Relaxed structures: amorphous Al54B46 oxynitride with 11% N

A learned potential made each cell by melting and quenching, and DFT then relaxed it at 0 K.

A cell of the glass, with its volume free (Al22B18N6O51), relaxed in r2SCAN+rVV10:
97
Lattice="10.2115 0 0 0 10.2115 0 0 0 10.2115" pbc="T T T"
O 0.369 1.518 0.144
Al 6.685 4.904 0.226
O 6.815 8.343 0.245
B 7.056 9.74 0.226
Al 4.355 10.128 0.325
O 8.155 6.003 0.449
O 6.052 0.38 0.49
B 0.546 2.839 0.463
O 0.431 6.971 0.946
Al 9.701 5.476 1.047
O 4.338 8.499 1.032
Al 1.846 1.023 1.241
O 5.52 5.936 1.249
Al 9.216 0.727 1.32
Al 3.89 5.209 1.345
O 8.541 2.303 1.437
O 1.588 2.886 1.438
B 1.512 6.99 1.739
O 7.12 4.093 1.846
Al 5.791 7.66 1.767
O 3.368 0.4 2.011
O 2.271 5.858 2.008
O 0.5 0.218 2.181
B 7.589 2.804 2.207
O 1.86 8.149 2.431
Al 3.471 8.931 2.575
O 3.653 4.034 2.694
Al 1.786 4.171 2.711
O 10.092 4.943 2.74
O 8.079 10.142 2.73
N 7.202 7.306 2.904
Al 7.004 5.525 2.976
N 7.12 2.127 3.408
O 4.584 7.888 3.368
Al 0.82 9.249 3.424
B 7.256 0.745 3.497
O 5.596 5.353 3.933
Al 7.916 8.578 3.873
B 9.497 4.952 4.029
O 1.325 3.366 4.146
O 8.136 4.618 4.12
O 9.681 8.501 4.206
Al 4.348 4.164 4.397
O 6.648 10.033 4.48
O 1.964 9.702 4.607
Al 4.978 6.823 4.737
Al 7.31 3.182 4.907
O 10.099 5.389 5.12
B 1.903 2.694 5.152
N 3.575 5.76 5.247
O 3.299 2.859 5.292
O 5.638 3.24 5.38
B 5.648 9.738 5.466
O 5.572 8.321 5.713
O 7.909 8.006 5.815
O 1.224 1.903 5.987
Al 9.647 8.277 5.991
Al 1.452 0.202 6.13
N 4.849 0.352 6.244
O 8.299 2.656 6.18
B 2.8 5.37 6.213
Al 4.6 2.196 6.339
O 6.276 6.296 6.463
B 6.703 7.698 6.51
O 10.058 9.814 6.69
Al 0.296 5.44 6.791
O 0.56 7.238 6.788
O 1.965 4.873 7.033
B 9.027 2.531 7.302
B 4.055 10.094 7.396
N 2.661 10.136 7.51
B 6.072 5.563 7.631
O 9.755 3.769 7.662
O 5.187 4.552 7.651
O 6.592 8.206 7.892
O 9.031 1.497 8.134
O 4.561 2.374 8.08
B 5.272 8.253 8.403
Al 9.426 10.04 8.49
B 5.129 3.494 8.593
O 10.077 5.783 8.564
O 4.622 7.106 8.632
Al 0.6 7.559 8.62
O 9.079 8.17 8.632
O 4.725 9.526 8.581
O 6.911 5.759 8.718
B 2.081 10.052 8.811
B 10.001 4.432 8.883
O 2.288 7.328 8.974
O 0.855 9.462 9.059
B 3.381 6.608 9.199
Al 7.765 7.254 9.344
O 5.679 3.614 9.823
O 2.726 0.412 9.917
O 3.448 5.451 9.895
N 10.204 4.044 10.203
O 8.381 10.123 10.171

A cell of the glass, with its volume free (Al22B19N7O51), relaxed in r2SCAN+rVV10:
99
Lattice="10.1081 0 0 0 10.1081 0 0 0 10.1081" pbc="T T T"
O 0.231 5.98 0.239
O 5.99 4.699 0.286
O 8.26 4.883 0.337
O 3.173 4.846 0.425
Al 4.359 9.275 0.352
Al 2.033 6.246 0.612
O 6.74 2.228 0.928
B 9.351 5.386 0.948
O 3.134 7.703 0.941
O 7.868 9.813 0.876
O 9.417 2.124 1.032
B 6.739 8.875 1.067
O 2.89 9.984 1.233
B 2.284 8.727 1.305
B 2.658 4.077 1.508
O 2.818 2.768 1.644
O 7.171 7.67 1.743
O 1.037 8.437 1.699
Al 8.076 1.309 1.826
Al 6.359 3.73 1.84
O 5.554 9.525 1.834
O 1.873 5.006 2.211
O 9.459 5.339 2.308
Al 2.867 1.259 2.503
B 5.606 0.4 2.822
O 7.743 3.767 2.916
O 5.202 4.332 2.99
B 7.422 7.429 3.02
O 6.871 0.828 3.181
O 1.345 0.61 3.265
O 9.174 0.952 3.326
B 8.367 4.946 3.28
N 4.449 0.96 3.375
B 0.312 1.575 3.352
O 7.331 6.082 3.449
Al 0.998 8.86 3.394
O 0.557 2.857 3.491
Al 0.64 4.606 3.516
O 7.659 8.428 3.99
O 10.006 7.718 4.123
O 2.471 8.391 4.17
Al 5.844 5.226 4.334
B 4.43 1.888 4.481
O 3.254 2.588 4.531
O 9.194 4.97 4.476
Al 7.964 0.463 4.594
O 5.393 7.017 4.942
B 9.014 8.098 4.949
O 1.557 4.898 5.023
O 4.236 5.17 5.397
Al 2.969 3.953 5.504
B 4.194 6.56 5.548
B 2.377 8.29 5.518
O 9.292 9.504 5.523
N 5.399 1.919 5.574
O 6.61 9.839 5.623
O 8.117 1.916 5.702
Al 6.65 8.032 5.725
O 6.885 4.643 5.766
O 8.262 7.23 5.864
B 5.54 0.555 5.973
Al 8.507 5.417 6.06
N 3.206 7.328 6.222
B 0.404 10.055 6.175
B 9.344 2.232 6.275
Al 6.718 2.946 6.382
N 1.618 9.275 6.354
N 0.309 1.337 6.555
O 9.45 3.571 6.623
Al 0.784 4.597 6.589
O 4.696 9.988 6.813
O 2.144 3.614 7.079
O 9.901 5.861 7.232
O 6.148 7.806 7.45
Al 3.03 9.777 7.434
Al 1.337 2.181 7.907
Al 3.337 7.082 8.039
O 6.769 2.934 8.104
B 5.967 6.57 8.169
O 2.743 1.171 8.296
N 4.717 5.971 8.318
Al 5.757 9.37 8.383
O 7.289 0.248 8.482
O 7.146 5.986 8.658
Al 0.111 6.806 8.69
O 3.703 8.702 8.69
O 9.275 8.177 8.845
O 1.882 6.682 8.888
B 3.94 1.647 8.95
O 4.125 2.964 8.951
O 10.032 0.737 9.311
Al 6.487 1.721 9.312
O 0.665 2.948 9.322
Al 8.723 9.694 9.343
N 4.904 0.722 9.423
Al 4.498 4.553 9.397
B 7.13 5.197 9.772
B 10.058 1.963 9.968
O 5.974 8.488 9.982

A cell of the glass, with its volume free (Al21B19N6O51), relaxed in r2SCAN+rVV10:
97
Lattice="10.3036 0 0 0 10.3036 0 0 0 10.3036" pbc="T T T"
O 3.696 9.21 0.056
B 6.972 0.563 0.161
O 6.491 7.274 0.222
O 6.571 9.578 0.305
O 2.635 4.037 0.476
O 7.87 3.411 0.593
B 6.279 5.951 0.613
O 0.332 2.747 0.731
O 3.26 6.658 0.96
O 6.574 1.473 1.104
B 6.904 2.818 1.244
Al 0.084 7.325 1.446
O 8.892 8.112 1.518
Al 7.212 8.346 1.501
Al 3.076 8.507 1.53
B 2.915 3.683 1.795
O 6.574 5.76 1.913
O 1.244 8.581 1.902
B 0.253 2.515 2.008
O 2.714 0.219 2.174
O 6.15 3.346 2.298
N 3.507 2.558 2.36
O 0.294 5.859 2.412
B 3.665 1.152 2.477
O 0.183 1.285 2.684
Al 3.732 6.264 2.698
B 1.031 4.842 2.774
Al 1.172 10.05 2.85
N 2.475 4.722 2.897
B 6.279 4.784 2.925
O 0.341 3.521 3.036
N 3.944 8.012 3.02
O 6.734 8.833 3.099
O 4.806 0.603 3.156
Al 5.924 1.972 3.496
O 7.446 4.577 3.745
N 4.985 5.235 3.676
O 7.478 1.484 4.032
Al 4.97 9.13 3.955
Al 3.448 3.527 4.148
Al 0.567 2.162 4.294
Al 7.642 8.584 4.602
O 1.109 10.136 4.627
O 2.251 2.109 4.692
O 4.956 2.705 4.729
B 8.462 1.061 4.795
B 7.485 4.992 4.998
B 5.215 5.795 4.973
O 8.64 7.25 5.032
O 8.709 9.976 4.994
O 6.124 8.701 5.424
Al 2.676 0.484 5.54
N 9.549 1.84 5.485
O 3.837 9.461 5.501
O 6.388 5.53 5.642
O 8.647 4.98 5.75
O 4.318 6.603 5.765
B 8.982 6.302 5.933
O 3.351 4.126 5.957
Al 10.193 10.273 6.089
Al 4.659 2.831 6.449
O 1.711 6.697 6.44
Al 4.911 8.259 6.588
Al 3.054 5.681 6.677
B 0.586 7.27 6.812
O 3.561 1.528 6.881
O 6.263 1.962 6.873
O 9.746 6.589 7.036
O 0.523 8.683 6.977
N 1.541 0.442 7.153
Al 9.189 2.267 7.26
O 9.091 0.496 7.545
B 6.583 3.047 7.555
B 1.581 9.402 7.598
B 2.494 1.41 7.747
O 5.51 3.952 7.67
O 5.845 7.1 7.882
O 7.858 3.33 7.957
O 4.767 9.184 8.249
O 7.698 9.046 8.28
O 3.536 5.745 8.415
O 2.429 8.764 8.412
B 8.16 10.276 8.415
Al 5.31 5.543 8.453
O 10.109 2.851 8.615
O 2.435 2.056 8.895
O 1.193 4.879 9.018
Al 6.297 8.38 9.085
B 3.633 9.11 9.05
O 7.764 0.907 9.402
Al 8.764 3.702 9.479
B 0.173 5.702 9.531
Al 1.318 3.147 9.614
O 9.196 5.374 9.621
O 5.778 5.067 10.046
Al 2.552 5.72 9.968
O 0.792 6.77 10.166

A cell of the glass, with its volume free (Al22B18N6O51), relaxed in r2SCAN+rVV10:
97
Lattice="10.0353 0 0 0 10.0353 0 0 0 10.0353" pbc="T T T"
O 2.49 9.291 0.199
B 8.127 9.383 0.181
B 7.307 3.294 0.31
B 5.457 4.585 0.267
O 1.04 6.778 0.355
O 4.737 0.305 0.513
O 6.891 8.651 0.496
N 5.362 5.848 0.597
O 7.848 0.617 0.723
B 3.463 0.074 0.86
O 0.411 0.895 1.449
Al 8.913 6.189 1.448
Al 6.242 0.111 1.514
O 7.761 3.009 1.583
Al 2.179 7.313 1.623
O 1.854 2.781 1.793
O 3.847 7.775 1.926
O 2.933 0.645 2.017
Al 8.677 1.462 2.131
O 9.958 4.902 2.116
O 9.103 7.745 2.118
B 1.595 1.495 2.19
O 2.695 5.645 2.18
Al 4.492 5.91 2.26
O 7.585 5.565 2.417
Al 1.56 4.306 2.493
B 4.852 8.189 2.763
Al 8.492 4.047 2.907
O 1.312 8.29 2.851
B 9.928 8.401 2.869
O 5.161 9.506 2.887
O 7.135 0.892 3.026
O 5.195 4.694 3.337
O 5.544 7.138 3.251
O 9.341 2.523 3.414
Al 3.976 0.787 3.543
O 4.456 2.449 3.542
O 1.455 1.194 3.648
O 9.548 9.287 3.838
Al 6.79 5.93 4.004
B 4.721 3.647 4.14
O 1.596 3.991 4.223
Al 1.32 9.556 4.326
O 7.769 4.374 4.526
O 3.118 9.6 4.644
Al 0.619 2.427 4.692
Al 6.755 1.013 4.761
O 7.898 7.089 4.929
O 5.069 0.587 5.221
N 4.527 3.921 5.548
Al 8.857 8.472 5.475
O 7.87 9.952 5.638
Al 1.137 4.824 5.687
O 5.932 5.936 5.659
O 1.125 6.516 5.745
B 3.983 9.901 5.747
O 9.757 3.745 5.773
B 8.238 3.806 5.761
O 0.696 8.766 5.828
O 9.93 1.186 5.915
N 7.587 2.319 5.964
O 2.137 2.025 6.08
B 4.892 5.176 6.137
B 8.573 1.069 6.273
B 1.14 7.629 6.499
Al 7.41 6.441 6.631
Al 3.404 3.032 6.675
O 8.044 4.734 6.948
O 2.266 4.441 6.996
O 3.715 9.617 6.988
O 8.722 7.579 7.165
Al 0.95 1.6 7.334
N 4.235 5.764 7.322
B 7.251 1.875 7.381
O 8.277 1.045 7.718
B 3.007 5.252 7.833
O 1.486 7.754 7.827
O 6.101 1.963 8.042
B 4.817 6.899 8.023
O 6.25 6.938 8.07
Al 9.281 4.13 8.227
O 0.361 2.849 8.313
O 3.982 2.891 8.333
Al 2.799 8.961 8.342
O 1.528 0.346 8.378
O 0.201 5.641 8.555
O 4.139 7.801 8.729
B 5.233 2.698 8.777
Al 9.464 7.41 8.766
O 2.574 5.485 9.116
B 1.314 5.913 9.343
O 8.115 3.708 9.414
N 9.329 9.011 9.64
Al 6.579 7.036 9.838
Al 0.719 0.05 9.923
O 8.259 6.489 9.858
N 5.795 3.31 10.015

A cell of the glass, with its volume free (Al23B20N7O54), relaxed in r2SCAN+rVV10:
104
Lattice="10.5139 0 0 0 10.5139 0 0 0 10.5139" pbc="T T T"
O 2.272 1.359 0.104
O 5.814 6.184 0.082
O 2.36 4.069 0.339
O 0.458 8.322 0.495
Al 4.618 10.035 0.589
O 8.302 1.69 0.728
O 4.158 8.433 0.708
Al 1.427 2.705 0.791
O 10.084 10.352 0.777
B 9.287 2.616 1.007
O 8.711 6.834 1.008
Al 9.083 8.695 0.951
B 0.746 9.572 1.108
O 4.216 0.458 1.951
O 7.733 9.448 1.981
Al 7.717 0.675 2.098
N 1.602 9.797 2.138
O 9.591 3.235 2.16
B 7.972 6.448 2.167
O 1.303 2.006 2.394
O 7.849 5.099 2.44
Al 2.59 0.743 2.644
O 5.521 4.564 2.761
O 9.652 8.577 2.884
O 6.378 1.226 3.03
O 2.536 5.058 2.99
B 6.775 4.382 3.127
O 7.6 7.322 3.083
O 0.169 5.483 3.18
B 8.224 8.612 3.306
O 8.745 1.193 3.434
Al 10.381 1.906 3.407
O 3.707 2.44 3.391
Al 3.946 4.137 3.424
Al 0.542 9.4 3.539
Al 4.756 1.062 3.648
B 1.444 5.563 3.581
Al 9.33 4.439 3.668
N 7.382 3.588 4.189
O 3.317 0.107 4.273
O 0.323 0.433 4.433
Al 7.315 1.752 4.489
O 8.008 9.069 4.633
O 10.31 3.153 4.661
O 1.525 8.638 4.773
O 1.715 6.231 4.871
O 4.213 4.7 5.141
B 2.03 7.461 5.245
O 5.638 1.182 5.336
N 8.757 5.2 5.31
B 7.608 4.395 5.422
Al 2.937 9.676 5.679
Al 9.847 0.646 5.867
O 8.221 1.343 6.041
O 2.145 3.863 6.085
B 3.198 4.649 6.113
Al 0.495 3.476 6.244
O 5.956 7.187 6.201
O 2.955 7.823 6.245
Al 8.33 8.453 6.23
Al 5.341 5.579 6.307
B 5.307 0.58 6.527
N 6.697 4.385 6.546
B 9.276 5.791 6.467
O 4.624 9.838 6.496
O 9.735 9.555 6.66
O 0.35 1.804 6.906
O 9.132 7.04 6.895
O 1.808 10.347 6.898
O 3.654 5.487 7.161
O 10.135 4.857 7.278
Al 5.531 8.448 7.273
B 1.333 1.039 7.705
Al 7.529 1.552 7.67
O 7.236 9.043 7.661
Al 0.599 9.319 7.723
N 5.78 1.012 7.797
B 6.908 4.028 7.893
Al 2.984 7.003 7.932
O 2.403 1.749 8.262
O 7.83 3.102 8.309
O 1.353 7.879 8.31
O 4.491 7.796 8.524
B 0.133 5.105 8.609
O 8.385 0.391 8.75
O 1.36 4.536 8.742
O 0.498 0.27 8.765
O 6.015 4.63 8.812
B 7.952 9.541 8.821
B 5.355 0.495 9.055
B 2.857 1.223 9.437
O 3.982 0.376 9.467
N 10.176 5.962 9.669
B 2.236 4.904 9.83
N 2.74 6.262 9.751
O 8.454 8.756 9.757
Al 9.718 0.878 9.908
B 6.541 5.338 9.866
Al 1.084 7.134 9.935
O 7.916 5.171 10.021
O 6.079 10.465 10.075
Al 4.375 7.084 10.248
B 8.937 5.98 10.355
O 10.29 2.534 10.508

A cell of the glass, with its volume free (Al22B18N6O51), relaxed in r2SCAN+rVV10:
97
Lattice="10.2066 0 0 0 10.2066 0 0 0 10.2066" pbc="T T T"
O 3.904 0.676 0.064
O 1.269 1.322 0.239
Al 4.913 3.814 0.173
O 1.552 8.944 0.171
O 3.467 4.886 0.288
N 7.427 8.756 0.323
O 9.082 1.271 0.496
B 0.122 1.704 0.757
N 7.42 6.277 0.826
B 2.408 7.85 0.766
Al 2.449 0.17 0.876
Al 7.652 0.346 0.864
B 8.022 7.62 1.026
N 8.268 3.961 1.329
O 1.684 6.744 1.267
O 3.339 8.594 1.61
O 0.194 2.773 1.761
O 5.159 3.5 1.824
B 7.66 5.169 1.801
Al 2.805 5.569 1.779
O 9.047 7.778 1.848
B 9.017 3.166 2.226
O 2.504 1.24 2.462
O 7.356 0.459 2.616
O 4.092 6.441 2.624
O 2.587 4.178 2.818
B 3.956 7.952 2.778
O 4.69 0.421 2.897
O 5.528 8.121 2.93
Al 1.561 2.743 2.969
B 3.728 1.261 3.108
O 7.216 5.425 3.08
Al 4.337 3.912 3.261
Al 9.972 7.579 3.273
O 1.141 8.597 3.255
Al 6.068 9.707 3.309
N 8.703 2.694 3.496
Al 5.793 6.449 3.537
O 3.853 2.341 4.011
O 10.122 5.956 3.971
O 3.39 8.368 4.011
Al 7.554 1.444 4.245
B 2.089 8.876 4.174
O 5.229 4.933 4.384
B 9.658 2.367 4.515
O 0.779 2.574 4.497
O 8.888 8.311 4.493
O 6.687 10.107 4.923
O 6.383 2.644 5.044
Al 6.922 4.428 4.998
O 6.834 7.063 5.085
B 9.646 5.527 5.155
O 1.817 9.673 5.239
B 7.954 7.862 5.262
O 8.594 4.73 5.419
O 8.938 1.605 5.502
Al 4.741 2.159 5.537
O 4.339 0.517 5.977
O 0.096 5.994 6.351
Al 5.796 9.858 6.423
O 3.919 3.36 6.482
Al 2.755 10.142 6.586
O 6.348 5.109 6.736
O 8.049 8.085 6.728
O 5.342 8.229 6.869
Al 6.526 6.895 6.984
Al 9.059 1.645 7.268
B 9.113 8.881 7.291
B 0.394 6.75 7.362
O 6.449 0.829 7.506
O 0.154 2.713 7.521
Al 4.889 4.487 7.485
O 0.059 8.151 7.587
O 2.9 8.727 7.646
O 9.057 10.141 7.613
O 2.355 1.173 7.672
Al 2.936 2.716 7.927
O 3.946 5.919 7.868
Al 4.317 7.753 8.323
B 0.415 3.72 8.36
O 1.232 6.519 8.417
O 7.851 2.378 8.498
O 1.82 4.017 8.505
B 6.81 1.413 8.673
O 4.46 3.239 8.781
Al 1.644 8.273 8.76
N 6.289 7.059 8.938
O 9.68 4.378 9.084
Al 2.641 5.591 9.07
O 5.273 9.163 9.351
O 6.459 4.62 9.562
B 6.427 8.371 9.621
Al 8.175 3.743 9.703
O 3.129 7.342 9.694
B 6.711 6.013 9.845
B 5.11 0.297 9.902
N 6.316 1.116 9.972
